Relaxed structures from a DFT study of an O vacancy holding one H in amorphous In-Ga-Sn oxide (In:Ga:Sn = 4:1:1)

They can include metastable forms and reference structures, such as a clean host or a free molecule. Learned potentials proposed many of the starting structures, and made any amorphous part.

A periodic cell (Ga10HIn40O94Sn10, charge +1), relaxed in r2SCAN:
155
Lattice="12.6708 0 0 0 12.6708 0 0 0 12.6708" pbc="T T T"
In 1.538 10.502 0.003
O 10.577 10.495 0.047
O 7.962 5.985 0.129
O 2.898 1.589 0.155
In 12.57 4.187 0.205
In 0.565 7.503 0.218
Ga 3.466 3.348 0.31
In 9.915 7.025 0.267
O 7.697 1.29 0.4
O 5.267 6.223 0.378
In 9.535 2.473 0.56
Sn 6.478 4.518 0.722
O 7.542 10.727 0.688
O 4.806 12.418 0.784
Ga 1.256 1.294 1.036
In 5.384 10.406 0.962
O 5.066 3.093 1.213
O 1.998 3.988 1.195
O 1.342 12.131 1.266
O 2.829 7.141 1.395
O 10.295 0.821 1.549
O 8.15 3.708 1.545
O 6.5 8.208 1.526
O 11.164 3.454 1.555
O 0.134 5.912 1.56
O 0.54 9.272 1.555
H 3.421 9.872 1.664
In 8.488 12.426 1.658
O 9.919 8.084 2.024
In 11.174 10.079 2.074
In 5.333 1.093 2.251
Sn 2.028 5.563 2.488
In 5.114 6.899 2.459
In 7.854 9.473 2.566
O 0.801 1.608 2.81
O 6.397 5.14 2.841
O 9.346 10.907 2.85
In 2.265 8.756 2.879
O 6.026 10.576 2.904
O 7.149 0.507 3.048
In 11.524 4.759 3.088
Ga 8.124 4.551 3.177
O 3.903 5.249 3.183
In 11.255 1.139 3.343
In 1.544 12.233 3.411
O 3.768 0.051 3.465
O 12.067 11.81 3.51
O 9.572 5.535 3.608
O 0.878 4.602 3.836
O 4.329 8.287 3.842
O 1.812 7.024 3.945
Ga 4.938 3.975 4.039
O 11.186 9.236 4.037
O 5.596 2.253 4.068
O 11.794 6.572 4.125
Sn 10.057 7.564 4.071
O 8.087 8.179 4.146
O 2.27 10.374 4.295
In 4.575 10.697 4.274
Ga 7.612 1.578 4.438
O 11.571 2.965 4.467
O 8.246 3.33 4.513
O 9.498 0.911 4.569
In 1.163 2.781 4.763
O 3.29 3.139 4.989
In 10.949 10.918 5.178
O 1.648 0.729 5.254
In 3.935 1.113 5.317
Sn 0.57 6.2 5.403
In 9.978 3.735 5.699
O 5.455 4.7 5.7
In 4.663 7.735 5.817
O 5.94 9.525 5.847
O 4.592 11.877 5.998
O 9.754 7.6 6.08
O 11.532 0.116 6.22
O 7.513 1.14 6.248
In 7.836 8.557 6.176
In 1.516 9.892 6.311
O 1.528 4.669 6.375
O 11.573 5.101 6.481
O 9.238 11.192 6.501
Sn 9.514 0.577 6.572
O 1.023 7.725 6.573
O 12.184 10.067 6.609
In 3.612 4.439 6.732
Ga 0.555 0.422 6.798
O 8.636 4.914 6.838
O 6.485 7.013 6.812
O 3.418 9.227 6.769
Ga 6.848 5.169 6.863
O 10.196 2.365 7.247
O 4.404 1.717 7.309
O 3.781 6.524 7.298
O 1.02 2.125 7.403
Sn 4.952 10.454 7.398
In 10.098 6.239 7.612
O 1.522 11.76 7.611
In 6.264 0.859 7.864
In 0.156 4.025 7.937
O 8.516 8.996 8.075
O 6.622 11.475 8.159
In 2.151 7.484 8.324
In 11.877 9.3 8.469
O 9.048 0.308 8.583
O 6.111 4.927 8.562
Sn 8.678 10.966 8.552
In 2.828 1.896 8.716
O 11.436 7.356 8.74
O 3.498 3.967 8.761
O 5.404 8.959 8.762
O 1.047 5.774 8.945
In 5.329 6.862 8.913
O 1.342 9.353 8.855
O 3.96 11.249 8.984
O 11.196 4.206 9.235
In 10.209 2.249 9.309
O 6.917 2.044 9.404
O 10.505 10.51 9.404
O 9.182 6.209 9.626
Sn 2 11.2 9.56
O 1.226 3.176 9.894
In 8.259 8.073 9.905
O 1.899 0.537 10.023
In 5.418 3.491 9.953
O 11.65 0.933 10.05
O 3.432 6.734 10.074
O 4.239 1.787 10.344
Sn 2.316 4.899 10.25
In 11.701 6.048 10.344
O 7.792 10.185 10.31
In 5.605 10.369 10.302
O 6.545 7.112 10.611
Ga 0.541 1.638 10.656
O 0.443 11.059 10.933
In 8.634 4.774 11.018
In 11.143 11.744 11.023
O 5.874 12.29 11.002
In 7.599 0.925 11.055
O 9.23 2.693 11.091
O 3.133 11.229 11.432
O 9.129 12.192 11.358
O 6.742 3.949 11.502
O 3.788 4.323 11.471
O 0.871 5.547 11.583
Sn 4.075 0.316 11.663
O 11.534 7.665 11.759
O 1.998 8.599 11.862
O 10.579 5.128 12.014
O 8.552 8.422 12.017
O 5.221 9.078 11.996
Ga 8.772 10.389 12.009
In 3.745 7.509 12.055
O 0.196 2.085 12.411
Ga 6.8 7.509 12.458

A periodic cell (Ga10HIn40O94Sn10, charge +1), relaxed in HSE06:
155
Lattice="12.6708 0 0 0 12.6708 0 0 0 12.6708" pbc="T T T"
In 1.524 10.512 0.004
O 10.575 10.492 0.031
O 7.966 5.989 0.123
O 2.915 1.583 0.172
In 12.63 4.194 0.217
In 9.917 7.026 0.239
In 0.542 7.522 0.222
O 7.75 1.299 0.347
Ga 3.48 3.342 0.311
O 5.281 6.226 0.384
In 9.544 2.506 0.539
Sn 6.481 4.523 0.72
O 7.527 10.742 0.671
O 4.827 12.443 0.792
In 5.388 10.436 0.946
Ga 1.271 1.276 1.034
O 5.081 3.094 1.206
O 2.029 4.011 1.2
O 1.342 12.12 1.286
O 2.893 7.145 1.425
O 11.165 3.533 1.502
O 8.149 3.717 1.528
O 6.496 8.221 1.525
O 10.282 0.882 1.577
O 0.18 5.931 1.554
O 0.525 9.277 1.556
In 8.495 12.453 1.616
H 3.397 9.888 1.69
O 9.992 8.042 2.007
In 11.136 10.029 2.057
In 5.314 1.093 2.285
Sn 2.049 5.579 2.491
In 5.112 6.896 2.46
In 7.804 9.521 2.583
O 0.809 1.604 2.802
O 6.405 5.144 2.833
O 9.327 10.91 2.765
In 2.269 8.76 2.869
O 5.983 10.592 2.9
O 7.167 0.549 3.012
In 11.524 4.771 3.08
Ga 8.129 4.546 3.165
O 3.908 5.245 3.211
In 11.242 1.12 3.365
In 1.533 12.23 3.425
O 3.752 0.055 3.486
O 9.572 5.544 3.576
O 12.07 11.829 3.562
O 0.88 4.612 3.822
O 1.795 7.036 3.926
O 4.338 8.268 3.861
O 11.12 9.26 4.039
O 5.576 2.245 4.079
Ga 4.923 3.964 4.071
O 11.783 6.567 4.141
Sn 10.047 7.561 4.058
O 8.106 8.222 4.129
O 2.261 10.369 4.299
In 4.545 10.686 4.28
Ga 7.643 1.562 4.438
O 11.566 2.965 4.44
O 8.282 3.311 4.486
O 9.512 0.89 4.602
In 1.171 2.774 4.689
O 3.276 3.129 5.018
In 10.987 10.914 5.221
O 1.631 0.748 5.258
In 3.92 1.102 5.34
Sn 0.574 6.208 5.39
In 9.983 3.713 5.708
O 5.444 4.662 5.738
In 4.667 7.747 5.834
O 5.945 9.519 5.859
O 4.575 11.853 5.993
O 9.719 7.553 6.06
O 7.52 1.123 6.245
In 7.827 8.527 6.169
O 11.534 0.096 6.289
In 1.528 9.887 6.322
O 1.526 4.699 6.366
O 11.564 5.081 6.479
O 9.257 11.188 6.507
Sn 9.517 0.56 6.596
O 1.051 7.711 6.565
O 12.2 10.01 6.613
In 3.589 4.463 6.739
Ga 0.566 0.438 6.817
O 8.626 4.89 6.831
O 6.476 6.997 6.791
O 3.424 9.236 6.766
Ga 6.84 5.162 6.888
O 4.399 1.656 7.33
O 10.168 2.352 7.261
O 3.787 6.538 7.315
O 1.025 2.128 7.441
Sn 4.955 10.45 7.401
In 10.088 6.218 7.601
O 1.509 11.742 7.609
In 6.276 0.851 7.856
In 0.177 4.04 7.924
O 8.496 8.991 8.063
O 6.614 11.472 8.152
In 2.15 7.48 8.327
In 11.886 9.271 8.477
Sn 8.677 10.948 8.54
O 9.033 0.28 8.587
O 6.103 4.941 8.59
In 2.836 1.904 8.729
O 11.423 7.333 8.737
O 3.503 3.964 8.755
O 5.411 8.952 8.754
O 1.073 5.77 8.945
In 5.314 6.863 8.936
O 1.342 9.342 8.873
O 3.949 11.203 8.995
O 11.227 4.21 9.221
In 10.242 2.273 9.316
O 6.889 2.017 9.414
O 10.512 10.494 9.376
O 9.117 6.206 9.579
Sn 1.996 11.205 9.558
O 1.241 3.185 9.907
In 8.239 8.072 9.894
O 1.876 0.54 9.984
In 5.422 3.48 9.965
O 11.639 0.946 10.089
O 3.429 6.737 10.1
Sn 2.325 4.897 10.253
In 11.715 6.039 10.342
O 7.795 10.178 10.295
In 5.611 10.356 10.293
O 4.231 1.786 10.365
O 6.518 7.166 10.628
Ga 0.547 1.645 10.654
O 0.442 11.062 10.928
In 7.614 0.894 11.027
In 8.628 4.791 11.005
In 11.138 11.722 10.995
O 5.87 12.271 11.008
O 9.238 2.724 11.067
O 9.135 12.171 11.34
O 3.097 11.274 11.44
O 6.739 3.984 11.495
O 3.784 4.31 11.465
O 0.869 5.54 11.57
Sn 4.091 0.316 11.675
O 11.544 7.661 11.742
O 2 8.6 11.915
O 10.557 5.165 11.969
O 8.554 8.42 12.003
O 5.175 9.124 12.002
Ga 8.769 10.382 12.007
In 3.753 7.528 12.072
O 0.235 2.097 12.415
Ga 6.815 7.501 12.475

A periodic cell (Ga10HIn40O94Sn10, charge -1), relaxed in r2SCAN:
155
Lattice="12.6708 0 0 0 12.6708 0 0 0 12.6708" pbc="T T T"
O 10.572 10.494 0.024
O 2.906 1.563 0.178
In 12.527 4.191 0.214
O 7.917 6.035 0.199
In 0.581 7.504 0.18
O 7.696 1.311 0.312
Ga 3.445 3.335 0.337
In 9.889 7.044 0.299
In 9.484 2.519 0.535
O 5.23 6.333 0.541
O 7.529 10.736 0.673
Sn 6.397 4.603 0.799
O 4.91 12.403 0.77
Ga 1.233 1.314 1.018
H 3.236 10.221 1.081
In 5.254 10.286 1.144
O 5.047 3.09 1.232
O 1.95 3.967 1.181
O 1.226 12.159 1.234
O 2.531 7.136 1.26
O 10.274 0.85 1.492
O 8.109 3.736 1.537
O 0.486 9.297 1.51
O 11.133 3.432 1.583
O 0.062 5.888 1.56
O 6.553 8.264 1.628
In 8.466 12.446 1.575
O 9.968 8.133 2.025
In 11.175 10.129 2.048
In 5.35 1.079 2.265
Sn 2.034 5.564 2.454
In 7.868 9.589 2.606
O 0.79 1.651 2.795
O 9.38 10.991 2.829
O 6.401 5.106 2.92
In 5.228 7.064 2.856
In 2.051 8.8 2.867
O 4.119 9.005 2.932
O 6.151 10.829 2.95
O 7.252 0.701 2.959
In 11.531 4.792 3.081
O 3.909 5.209 3.083
Ga 8.153 4.563 3.173
In 11.223 1.199 3.285
O 3.739 0.058 3.434
In 1.496 12.27 3.387
O 9.588 5.594 3.542
O 12.027 11.883 3.505
O 0.891 4.631 3.836
Ga 4.956 3.995 4.044
O 1.901 7.03 3.956
O 11.224 9.283 4.024
O 5.587 2.239 4.098
O 11.831 6.609 4.13
Sn 10.096 7.609 4.059
O 8.153 8.26 4.156
In 4.546 10.692 4.212
O 2.084 10.418 4.288
Ga 7.632 1.629 4.455
O 11.589 2.99 4.458
O 8.29 3.373 4.533
O 9.523 0.97 4.602
In 1.181 2.808 4.761
O 3.305 3.148 5.002
O 1.647 0.759 5.236
In 10.982 10.955 5.18
In 3.942 1.099 5.306
Sn 0.615 6.211 5.392
In 4.797 7.534 5.642
In 10.024 3.718 5.72
O 5.523 4.59 5.77
O 5.98 9.453 5.808
O 4.582 11.828 5.952
O 9.776 7.563 6.07
In 7.857 8.511 6.201
O 11.536 0.119 6.266
O 7.514 1.15 6.253
In 1.539 9.886 6.313
O 1.566 4.686 6.368
O 11.603 5.101 6.474
O 9.26 11.203 6.501
Sn 9.514 0.578 6.592
O 1.017 7.721 6.587
O 3.461 9.145 6.631
O 12.191 10.056 6.601
In 3.646 4.451 6.747
Ga 0.571 0.446 6.785
O 8.691 4.859 6.898
Ga 6.897 5.117 6.936
O 6.6 6.963 6.965
O 4.396 1.662 7.312
O 10.214 2.353 7.271
O 3.858 6.511 7.333
Sn 4.969 10.362 7.336
O 1.024 2.157 7.376
In 10.12 6.231 7.623
O 1.535 11.772 7.57
In 6.253 0.808 7.866
In 0.198 4.067 7.941
O 8.576 8.982 8.087
O 6.638 11.429 8.087
In 2.231 7.496 8.293
In 11.898 9.289 8.455
O 9.007 0.306 8.596
O 6.166 4.887 8.637
Sn 8.681 10.955 8.552
In 2.832 1.911 8.706
O 11.455 7.349 8.748
O 3.516 3.962 8.777
O 5.412 8.943 8.793
O 1.38 9.37 8.791
O 1.102 5.799 8.922
In 5.36 6.839 8.932
O 3.968 11.208 8.886
O 11.216 4.241 9.22
In 10.215 2.311 9.323
O 6.885 2.044 9.383
O 10.534 10.524 9.385
Sn 2.022 11.221 9.516
O 9.201 6.227 9.66
O 1.842 0.558 9.936
O 1.225 3.198 9.875
In 8.219 8.076 9.916
In 5.409 3.481 9.997
O 11.618 0.959 10.069
O 3.461 6.724 10.107
Sn 2.318 4.924 10.261
O 7.77 10.188 10.3
In 5.549 10.367 10.325
O 4.199 1.808 10.379
In 11.639 6.053 10.372
Ga 0.529 1.658 10.628
O 6.556 7.067 10.662
O 0.491 11.071 10.927
O 5.892 12.322 10.887
In 7.64 0.908 10.981
In 11.176 11.727 11.024
O 9.183 2.759 11.056
In 8.53 4.843 11.057
O 3.195 11.292 11.31
O 9.151 12.179 11.332
O 3.762 4.338 11.512
O 6.674 4.007 11.572
O 0.814 5.53 11.557
Sn 4.154 0.332 11.694
O 1.984 8.609 11.742
O 11.509 7.66 11.776
O 10.511 5.128 12.047
O 8.538 8.432 12.021
O 5.253 9.053 12.046
Ga 8.755 10.389 12.005
In 3.72 7.511 12.11
O 0.196 2.114 12.383
Ga 6.751 7.569 12.533
In 1.674 10.519 12.658

A periodic cell (Ga10HIn40O94Sn10, charge -1), relaxed in HSE06:
155
Lattice="12.6708 0 0 0 12.6708 0 0 0 12.6708" pbc="T T T"
O 10.573 10.49 0.01
O 2.927 1.562 0.188
In 12.594 4.19 0.225
O 7.907 6.052 0.197
In 0.589 7.511 0.196
O 7.738 1.32 0.272
Ga 3.46 3.334 0.336
In 9.891 7.051 0.271
In 9.488 2.551 0.52
O 5.232 6.344 0.545
O 7.514 10.754 0.659
Sn 6.399 4.622 0.796
O 4.933 12.443 0.771
Ga 1.257 1.294 1.017
H 3.272 10.233 1.079
In 5.259 10.323 1.114
O 5.061 3.108 1.227
O 1.979 3.983 1.189
O 2.539 7.136 1.264
O 1.245 12.147 1.256
O 10.251 0.912 1.531
O 11.134 3.504 1.519
O 8.107 3.754 1.518
O 0.49 9.302 1.521
In 8.466 12.471 1.545
O 0.093 5.891 1.562
O 6.541 8.285 1.634
O 10.037 8.084 2.013
In 11.139 10.071 2.032
In 5.339 1.087 2.29
Sn 2.045 5.575 2.46
In 7.817 9.635 2.63
O 9.364 10.987 2.748
O 0.798 1.644 2.786
O 7.254 0.717 2.943
O 6.403 5.101 2.922
In 5.234 7.078 2.876
In 2.041 8.801 2.878
O 6.108 10.844 2.941
O 4.091 9.005 2.971
In 11.526 4.803 3.064
O 3.905 5.215 3.108
Ga 8.155 4.553 3.166
In 11.207 1.177 3.315
In 1.477 12.268 3.405
O 3.723 0.064 3.451
O 9.584 5.595 3.522
O 12.021 11.9 3.552
O 0.885 4.633 3.825
O 1.87 7.03 3.945
O 11.163 9.3 4.027
O 5.567 2.237 4.099
Ga 4.959 4 4.056
Sn 10.084 7.601 4.05
O 8.17 8.3 4.145
O 11.813 6.597 4.151
In 4.509 10.697 4.202
O 2.044 10.418 4.294
O 11.576 2.989 4.43
Ga 7.662 1.604 4.456
O 8.324 3.346 4.507
O 9.532 0.942 4.635
In 1.192 2.8 4.691
O 3.293 3.14 5.027
O 1.63 0.778 5.241
In 11.015 10.949 5.219
In 3.935 1.096 5.319
Sn 0.61 6.211 5.385
In 10.029 3.696 5.73
In 4.803 7.546 5.651
O 5.512 4.572 5.791
O 5.989 9.442 5.825
O 4.561 11.804 5.942
O 9.742 7.519 6.053
In 7.847 8.481 6.196
O 11.538 0.102 6.328
O 7.52 1.132 6.253
In 1.548 9.881 6.322
O 1.562 4.708 6.36
O 11.595 5.079 6.481
O 9.277 11.198 6.505
Sn 9.515 0.562 6.619
O 1.036 7.705 6.581
O 3.464 9.151 6.619
O 12.204 10.006 6.606
In 3.628 4.475 6.744
Ga 0.578 0.461 6.804
O 8.682 4.841 6.887
Ga 6.889 5.109 6.953
O 6.592 6.949 6.964
O 4.394 1.601 7.325
O 10.183 2.342 7.292
O 3.861 6.524 7.342
Sn 4.967 10.356 7.332
O 1.028 2.157 7.417
In 10.113 6.212 7.616
O 1.519 11.754 7.571
In 6.267 0.799 7.862
In 0.221 4.078 7.935
O 8.557 8.974 8.077
O 6.625 11.423 8.081
In 2.229 7.49 8.291
In 11.909 9.264 8.463
Sn 8.68 10.933 8.537
O 8.987 0.27 8.599
In 2.844 1.918 8.712
O 6.151 4.89 8.651
O 11.441 7.331 8.749
O 3.519 3.956 8.762
O 5.417 8.938 8.782
O 1.381 9.357 8.808
O 1.128 5.795 8.921
In 5.354 6.84 8.943
O 3.955 11.162 8.897
O 11.251 4.249 9.217
In 10.253 2.347 9.338
O 6.867 2.016 9.394
O 10.542 10.509 9.361
Sn 2.018 11.224 9.515
O 9.151 6.224 9.618
O 1.832 0.56 9.902
O 1.24 3.204 9.887
In 8.208 8.075 9.908
In 5.418 3.471 10.005
O 11.611 0.974 10.102
O 3.459 6.724 10.125
Sn 2.329 4.921 10.259
O 7.781 10.183 10.285
In 5.568 10.357 10.305
O 4.204 1.804 10.388
In 11.649 6.052 10.378
Ga 0.541 1.66 10.625
O 6.544 7.102 10.663
O 0.493 11.082 10.923
O 5.891 12.301 10.896
In 7.654 0.88 10.961
O 9.191 2.788 11.039
In 11.172 11.708 10.997
In 8.523 4.864 11.051
O 3.167 11.333 11.319
O 9.16 12.165 11.327
O 3.758 4.321 11.501
O 0.817 5.521 11.546
O 6.67 4.042 11.566
Sn 4.169 0.334 11.697
O 11.539 7.654 11.779
O 1.991 8.621 11.778
O 10.477 5.175 12.003
O 8.54 8.435 12.011
O 5.245 9.073 12.039
Ga 8.752 10.387 12.007
In 3.725 7.529 12.12
O 0.24 2.116 12.385
Ga 6.749 7.579 12.541
In 1.674 10.529 12.659

A periodic cell (Ga10HIn40O94Sn10, charge +1), relaxed in r2SCAN:
155
Lattice="12.6708 0 0 0 12.6708 0 0 0 12.6708" pbc="T T T"
O 2.901 1.577 0.15
O 8.009 5.981 0.128
O 10.611 10.501 0.064
In 12.559 4.166 0.197
In 0.617 7.43 0.2
Ga 3.465 3.349 0.306
In 9.951 7.051 0.271
O 7.717 1.309 0.364
O 5.311 6.22 0.393
In 9.56 2.46 0.547
Sn 6.504 4.503 0.716
O 7.586 10.74 0.674
O 4.8 12.417 0.793
In 5.476 10.432 0.91
Ga 1.253 1.298 1.037
O 5.079 3.079 1.185
O 1.993 3.947 1.209
O 2.761 7.086 1.295
O 1.275 12.108 1.276
O 10.294 0.794 1.546
O 8.181 3.703 1.54
O 6.535 8.226 1.49
O 11.167 3.427 1.572
O 0.121 5.855 1.557
In 8.45 12.458 1.655
O 0.237 8.835 1.927
O 9.84 8.086 2.045
In 11.068 10.199 2.112
In 5.298 1.123 2.259
Sn 2.047 5.546 2.479
In 5.22 6.878 2.476
H 12.555 8.236 2.623
In 7.858 9.455 2.586
O 0.795 1.594 2.81
O 6.437 5.125 2.839
In 2.451 8.782 2.83
O 6.015 10.566 2.878
O 9.26 10.957 2.89
O 7.117 0.533 3.041
In 11.547 4.769 3.082
O 3.936 5.24 3.133
Ga 8.156 4.531 3.176
In 11.251 1.16 3.336
In 1.537 12.229 3.426
O 3.759 0.089 3.459
O 12.042 11.801 3.503
O 9.605 5.5 3.672
O 4.407 8.246 3.829
O 0.886 4.622 3.852
O 1.848 7.049 3.899
O 11.831 6.667 4.04
O 11.072 9.274 4.049
O 5.588 2.271 4.087
Ga 4.934 3.991 4.058
Sn 10.02 7.554 4.087
O 8.04 8.14 4.165
O 2.305 10.406 4.319
In 4.583 10.76 4.262
Ga 7.604 1.582 4.441
O 11.579 2.977 4.465
O 8.241 3.327 4.524
O 9.494 0.917 4.562
In 1.156 2.801 4.794
O 3.286 3.175 5
O 1.653 0.742 5.248
In 10.952 10.939 5.22
In 3.934 1.145 5.32
Sn 0.589 6.25 5.362
In 9.983 3.769 5.681
O 5.462 4.754 5.698
In 4.698 7.748 5.821
O 5.966 9.552 5.835
O 4.656 11.928 5.991
O 9.757 7.603 6.091
O 11.537 0.143 6.218
O 7.514 1.148 6.25
In 7.849 8.581 6.197
In 1.54 9.918 6.3
O 1.548 4.741 6.377
O 11.589 5.15 6.429
O 9.246 11.224 6.524
Sn 9.513 0.609 6.57
O 1.044 7.76 6.551
O 12.203 10.078 6.613
In 3.621 4.483 6.735
Ga 0.56 0.455 6.793
O 8.646 4.927 6.843
O 3.445 9.248 6.767
Ga 6.86 5.197 6.873
O 6.508 7.042 6.852
O 10.206 2.394 7.227
O 4.41 1.759 7.304
O 1.025 2.182 7.348
O 3.802 6.557 7.317
Sn 4.983 10.476 7.38
In 10.114 6.239 7.621
O 1.528 11.79 7.592
In 6.254 0.87 7.857
In 0.174 4.085 7.911
O 8.562 9.027 8.082
O 6.648 11.495 8.172
In 2.164 7.515 8.31
In 11.895 9.314 8.47
O 9.073 0.343 8.593
O 6.12 4.955 8.569
Sn 8.71 10.998 8.573
In 2.837 1.942 8.698
O 11.453 7.372 8.735
O 3.511 4.003 8.762
O 5.429 8.989 8.76
In 5.336 6.893 8.924
O 1.361 9.384 8.863
O 3.987 11.302 8.938
O 1.06 5.813 8.957
O 11.197 4.253 9.188
In 10.246 2.272 9.286
O 6.931 2.062 9.384
O 10.544 10.535 9.423
Sn 2.029 11.245 9.524
O 9.199 6.228 9.633
O 1.228 3.207 9.876
In 5.445 3.513 9.947
In 8.273 8.092 9.897
O 1.913 0.576 9.976
O 11.677 0.948 10.027
O 3.434 6.771 10.094
O 4.258 1.82 10.329
Sn 2.334 4.924 10.251
In 11.72 6.067 10.339
O 7.812 10.207 10.315
In 5.617 10.412 10.281
Ga 0.562 1.658 10.638
O 6.56 7.137 10.618
In 7.665 0.944 11.012
In 8.67 4.783 11.019
O 0.522 11.121 10.969
In 11.205 11.761 11.041
O 5.934 12.319 11.012
O 9.27 2.703 11.075
O 3.226 11.285 11.36
O 9.185 12.201 11.352
O 6.775 3.959 11.493
O 3.798 4.335 11.477
O 0.885 5.541 11.589
Sn 4.149 0.367 11.657
O 11.575 7.673 11.767
O 1.991 8.667 11.943
O 10.617 5.131 12.01
O 8.592 8.432 12.002
O 5.2 9.121 11.975
Ga 8.811 10.403 11.996
In 3.771 7.528 12.067
O 0.198 2.076 12.398
Ga 6.851 7.487 12.455
In 1.732 10.587 12.655

A periodic cell (Ga10HIn40O94Sn10, charge +1), relaxed in HSE06:
155
Lattice="12.6708 0 0 0 12.6708 0 0 0 12.6708" pbc="T T T"
O 8.028 5.977 0.126
O 10.594 10.505 0.058
O 2.923 1.574 0.169
In 12.588 4.173 0.2
In 0.627 7.436 0.213
O 7.758 1.31 0.313
Ga 3.471 3.35 0.31
In 9.969 7.06 0.251
O 5.331 6.218 0.412
In 9.561 2.479 0.533
Sn 6.507 4.501 0.711
O 7.553 10.748 0.658
O 4.84 12.446 0.799
In 5.45 10.446 0.926
Ga 1.272 1.284 1.033
O 5.092 3.079 1.173
O 2.006 3.95 1.218
O 2.749 7.045 1.246
O 1.29 12.102 1.288
O 11.156 3.486 1.526
O 8.173 3.7 1.523
O 6.537 8.232 1.487
O 10.269 0.841 1.574
O 0.133 5.855 1.557
In 8.444 12.47 1.613
O 0.204 8.854 1.9
O 9.866 8.062 2.036
In 11.024 10.137 2.102
In 5.288 1.136 2.285
Sn 2.055 5.557 2.467
In 5.253 6.856 2.489
H 12.589 8.252 2.615
In 7.818 9.481 2.602
O 0.8 1.581 2.803
O 6.45 5.115 2.839
In 2.527 8.808 2.783
O 9.237 10.957 2.819
O 5.976 10.559 2.893
O 7.133 0.575 3.009
In 11.547 4.776 3.075
O 3.934 5.228 3.136
Ga 8.166 4.515 3.164
In 11.234 1.127 3.354
In 1.524 12.214 3.435
O 3.753 0.104 3.48
O 12.039 11.803 3.535
O 9.604 5.506 3.635
O 0.892 4.635 3.847
O 1.826 7.077 3.841
O 4.431 8.171 3.853
O 5.563 2.269 4.098
Ga 4.909 3.984 4.087
O 11.815 6.657 4.065
Sn 10.008 7.546 4.081
O 11.006 9.288 4.06
O 8.049 8.167 4.158
O 2.312 10.42 4.345
In 4.552 10.79 4.273
Ga 7.647 1.554 4.445
O 11.579 2.966 4.434
O 8.293 3.295 4.493
O 9.512 0.878 4.596
In 1.16 2.781 4.699
O 3.263 3.173 5.03
O 1.641 0.76 5.246
In 3.924 1.149 5.342
Sn 0.611 6.272 5.332
In 10.985 10.932 5.254
In 9.995 3.747 5.694
O 5.444 4.724 5.732
In 4.706 7.767 5.847
O 5.971 9.552 5.854
O 4.652 11.924 6
O 9.72 7.553 6.079
In 7.841 8.554 6.197
O 11.545 0.125 6.274
O 7.528 1.134 6.251
In 1.555 9.921 6.307
O 1.55 4.801 6.378
O 11.575 5.124 6.429
O 1.08 7.755 6.535
O 9.27 11.218 6.538
Sn 9.522 0.588 6.599
O 12.22 10.027 6.612
In 3.596 4.515 6.745
Ga 0.574 0.477 6.807
O 8.631 4.899 6.835
O 6.501 7.029 6.843
O 3.456 9.261 6.769
Ga 6.849 5.19 6.899
O 10.187 2.378 7.242
O 4.406 1.713 7.326
O 3.808 6.579 7.34
O 1.034 2.193 7.378
Sn 4.988 10.476 7.388
In 10.104 6.213 7.616
O 1.516 11.778 7.59
In 6.265 0.864 7.847
In 0.192 4.106 7.892
O 8.54 9.024 8.077
O 6.642 11.497 8.167
In 2.159 7.515 8.311
In 11.9 9.29 8.47
O 9.061 0.318 8.602
O 6.106 4.969 8.595
Sn 8.708 10.981 8.569
In 2.842 1.958 8.71
O 11.432 7.356 8.736
O 3.51 4.007 8.758
O 5.439 8.986 8.759
In 5.323 6.897 8.949
O 1.357 9.378 8.874
O 1.077 5.818 8.966
O 3.974 11.254 8.953
O 11.227 4.261 9.178
In 10.279 2.298 9.293
O 6.906 2.04 9.391
O 10.55 10.52 9.399
Sn 2.021 11.254 9.522
O 9.13 6.22 9.589
O 1.885 0.584 9.929
O 1.24 3.218 9.889
In 8.252 8.09 9.889
In 5.45 3.505 9.959
O 11.661 0.962 10.07
O 3.432 6.773 10.119
Sn 2.34 4.925 10.257
In 11.748 6.068 10.337
O 7.811 10.198 10.305
In 5.619 10.402 10.283
O 4.246 1.829 10.353
Ga 0.565 1.666 10.635
O 6.528 7.196 10.644
In 7.68 0.917 10.982
In 8.678 4.797 11.014
O 0.521 11.133 10.965
In 11.197 11.737 11.018
O 5.929 12.313 10.999
O 9.279 2.73 11.056
O 9.185 12.179 11.332
O 3.191 11.347 11.368
O 6.776 3.997 11.484
O 3.792 4.327 11.475
O 0.887 5.534 11.584
Sn 4.173 0.376 11.673
O 11.603 7.665 11.766
O 10.614 5.165 11.97
O 8.601 8.425 11.988
O 1.987 8.686 11.965
O 5.134 9.18 11.986
Ga 8.796 10.396 11.997
In 3.772 7.555 12.075
O 0.236 2.088 12.401
Ga 6.878 7.468 12.476
In 1.733 10.599 12.653
